Relaxed surfaces of CuLiAl4 (P4/mmm)

Miller indices refer to the conventional cell with roughly a = 4.0 Å, c = 16.8 Å. A slab's termination, or an adsorbate's site, needn't be the most stable one. Unless it was free, the lattice is the bulk crystal's, which may come from another functional.

A (001) slab (12 Al, 3 Cu and 3 Li atoms), relaxed in r2SCAN with the first 7 atoms held:
18
Lattice="4.0819 0 0 0 4.0819 0 0 0 28.7476" pbc="T T F"
Al 2.041 0 11.822
Al 0 2.041 11.822
Cu 0 0 13.4
Li 2.041 2.041 13.4
Al 2.041 0 14.978
Al 0 2.041 14.978
Cu 2.041 2.041 16.384
Li 2.041 2.041 6.784
Al 0 0 7.196
Al 2.041 0 9.015
Al 0 2.041 9.015
Cu 2.041 2.041 10.452
Al 2.041 0 17.77
Al 0 2.041 17.77
Li 2.041 2.041 19.639
Al 0 0 19.667
Al 2.041 0 21.6
Al 0 2.041 21.6

A (115) slab (60 Al, 15 Cu and 15 Li atoms), relaxed in r2SCAN:
90
Lattice="5.7727 0 0 2.8864 21.9629 0 0 0 23.586" pbc="T T F"
Li 5.775 18.167 6.185
Al 1.448 2.354 6.978
Al 4.326 2.354 6.98
Li 2.886 4.767 7.122
Cu 5.774 0.383 7.193
Al 5.772 4.718 7.336
Al 4.309 20.293 7.349
Li 5.773 9.699 7.416
Al 7.241 20.293 7.351
Al 4.391 16.09 7.489
Al 7.157 16.089 7.488
Cu 2.888 18.163 7.484
Al 1.429 7.203 7.604
Al 4.344 7.201 7.604
Al 2.888 9.668 7.654
Al 4.341 12.105 7.692
Al 7.212 12.101 7.696
Cu 2.888 14.104 7.674
Al 1.448 0.474 9.145
Al 4.328 0.474 9.146
Al 2.889 2.867 9.389
Cu 5.774 20.447 9.404
Li 5.773 2.853 9.452
Al 4.372 18.393 9.456
Al 7.174 18.392 9.457
Al 4.344 14.146 9.618
Al 7.203 14.145 9.617
Al 1.442 5.29 9.667
Al 4.331 5.288 9.668
Li 2.887 16.285 9.65
Cu 5.774 16.271 9.714
Cu 5.774 12.132 9.8
Li 2.888 7.733 9.946
Al 5.773 7.775 9.907
Al 1.467 10.146 9.965
Al 4.308 10.147 9.966
Al 4.325 20.493 11.368
Al 7.221 20.494 11.369
Li 2.887 0.917 11.523
Al 5.772 0.94 11.506
Cu 2.887 18.509 11.534
Al 1.443 3.395 11.793
Al 4.33 3.395 11.793
Al 4.327 12.219 11.808
Al 7.219 12.221 11.808
Cu 2.886 14.376 11.793
Li 5.773 14.376 11.793
Al 4.326 16.531 11.778
Al 7.218 16.534 11.778
Al 2.887 5.85 12.08
Li 5.772 5.873 12.063
Cu 2.886 10.243 12.052
Al 1.447 8.26 12.218
Al 4.324 8.259 12.217
Al 4.306 18.607 13.621
Al 7.238 18.606 13.62
Li 2.885 21.02 13.64
Al 5.773 20.978 13.679
Cu 5.772 16.621 13.786
Al 1.444 1.5 13.919
Al 4.328 1.502 13.918
Li 2.886 12.468 13.936
Cu 5.772 12.482 13.872
Al 4.342 14.608 13.969
Al 7.201 14.607 13.968
Li 2.886 3.937 14.134
Al 1.4 10.36 14.13
Al 4.371 10.361 14.129
Al 5.77 3.923 14.197
Cu 5.771 8.306 14.182
Al 1.438 6.316 14.441
Al 4.331 6.316 14.44
Cu 2.885 14.649 15.912
Al 7.205 16.648 15.894
Al 4.334 16.652 15.89
Al 2.885 19.084 15.932
Al 4.343 21.55 15.982
Al 7.201 21.552 15.982
Cu 2.885 10.59 16.102
Al 4.388 12.664 16.098
Al 7.155 12.663 16.097
Al 1.464 8.459 16.236
Al 4.305 8.46 16.235
Li 5.773 19.053 16.17
Al 2.887 2.072 16.25
Cu 2.885 6.407 16.393
Li 5.773 2.023 16.464
Al 1.438 4.436 16.608
Al 4.333 4.436 16.606
Li 5.771 10.585 17.401

A (100) slab (36 Al, 9 Cu and 9 Li atoms), relaxed in r2SCAN with the first 18 atoms held:
54
Lattice="4.0819 0 0 0 16.5557 0 0 0 24.3448" pbc="T T F"
Cu 0 0 11.152
Al 2.041 1.578 11.152
Al 2.041 4.401 11.152
Al 0 6.283 11.152
Al 2.041 8.278 11.152
Al 0 10.273 11.152
Al 2.041 12.154 11.152
Al 2.041 14.978 11.152
Li 2.041 0 13.193
Al 0 1.578 13.193
Cu 2.041 2.984 13.193
Al 0 4.401 13.193
Li 2.041 6.33 13.193
Al 0 8.278 13.193
Li 2.041 10.226 13.193
Al 0 12.154 13.193
Cu 2.041 13.572 13.193
Al 0 14.978 13.193
Al 2.041 1.583 6.951
Al 2.041 4.321 6.985
Al 2.041 12.235 6.985
Al 2.041 14.973 6.951
Al 0 6.266 7.06
Al 2.041 8.278 7.068
Al 0 10.289 7.06
Cu 0 0 7.211
Al 0 8.278 9.039
Li 2.041 0 9.09
Al 0 1.633 9.062
Cu 2.041 2.993 9.131
Al 0 4.396 9.072
Li 2.041 6.296 9.112
Li 2.041 10.26 9.112
Al 0 12.16 9.072
Cu 2.041 13.563 9.131
Al 0 14.923 9.062
Cu 0 0 15.1
Al 2.041 1.488 15.294
Al 2.041 4.332 15.297
Al 0 6.224 15.313
Al 2.041 8.278 15.278
Al 0 10.332 15.313
Al 2.041 12.223 15.297
Al 2.041 15.068 15.294
Al 0 1.405 17.223
Al 0 4.166 17.221
Al 0 8.278 17.158
Al 0 12.39 17.221
Al 0 15.151 17.223
Cu 2.041 2.833 17.296
Cu 2.041 13.722 17.296
Li 2.041 6.204 17.517
Li 2.041 10.352 17.517
Li 2.041 0 18.6

A (113) slab (48 Al, 12 Cu and 12 Li atoms), relaxed in r2SCAN:
72
Lattice="5.7727 0 0 2.8864 18.6834 0 0 0 24.5789" pbc="T T F"
Li 5.774 13.091 7.169
Cu 5.773 10.399 7.314
Li 2.886 6.155 7.535
Al 1.504 8.58 7.616
Al 4.27 8.58 7.612
Al 4.305 15.366 7.994
Al 7.241 15.367 7.994
Al 5.774 6.301 8.088
Cu 2.887 13.413 8.547
Al 1.47 3.958 8.587
Al 4.302 3.954 8.588
Li 5.773 1.548 8.682
Al 2.888 1.503 8.863
Al 4.322 11.391 8.926
Al 7.227 11.39 8.923
Al 4.275 17.887 9.127
Al 7.271 17.886 9.129
Cu 2.888 9.376 9.612
Cu 5.772 16.057 9.877
Al 1.438 7.415 10.191
Al 4.339 7.414 10.19
Al 4.392 14.035 10.432
Al 7.154 14.035 10.431
Li 5.773 5.04 10.72
Al 2.887 5.084 10.681
Al 1.452 2.615 11.027
Al 4.321 2.618 11.025
Li 2.886 11.983 11.033
Cu 5.772 11.977 11.062
Al 5.774 0.215 11.327
Li 2.887 0.189 11.382
Al 4.336 9.908 11.515
Al 7.211 9.91 11.517
Al 4.31 16.563 11.76
Al 7.232 16.562 11.762
Cu 5.774 8.011 12.185
Cu 2.885 14.641 12.394
Al 1.427 6.09 12.817
Al 4.349 6.089 12.819
Al 4.323 12.744 13.064
Al 7.221 12.742 13.062
Li 2.886 3.78 13.197
Al 5.772 3.753 13.252
Cu 2.887 10.675 13.517
Li 5.773 10.669 13.546
Al 1.452 1.351 13.554
Al 4.321 1.353 13.552
Li 2.886 17.612 13.859
Al 5.772 17.568 13.898
Al 1.505 8.617 14.148
Al 4.267 8.617 14.147
Al 4.32 15.238 14.389
Al 7.222 15.237 14.388
Cu 2.887 6.595 14.702
Cu 5.771 13.276 14.967
Al 1.388 4.766 15.45
Al 4.385 4.765 15.452
Al 2.884 2.466 15.716
Al 4.337 11.261 15.653
Al 7.205 11.262 15.656
Li 5.772 2.421 15.897
Al 1.47 0.015 15.991
Al 4.303 0.011 15.992
Cu 5.772 9.239 16.032
Al 2.886 16.351 16.491
Al 1.418 7.285 16.585
Al 4.354 7.286 16.585
Al 4.389 14.072 16.967
Al 7.155 14.072 16.963
Li 5.773 16.497 17.044
Cu 2.886 12.253 17.265
Li 2.885 9.561 17.41
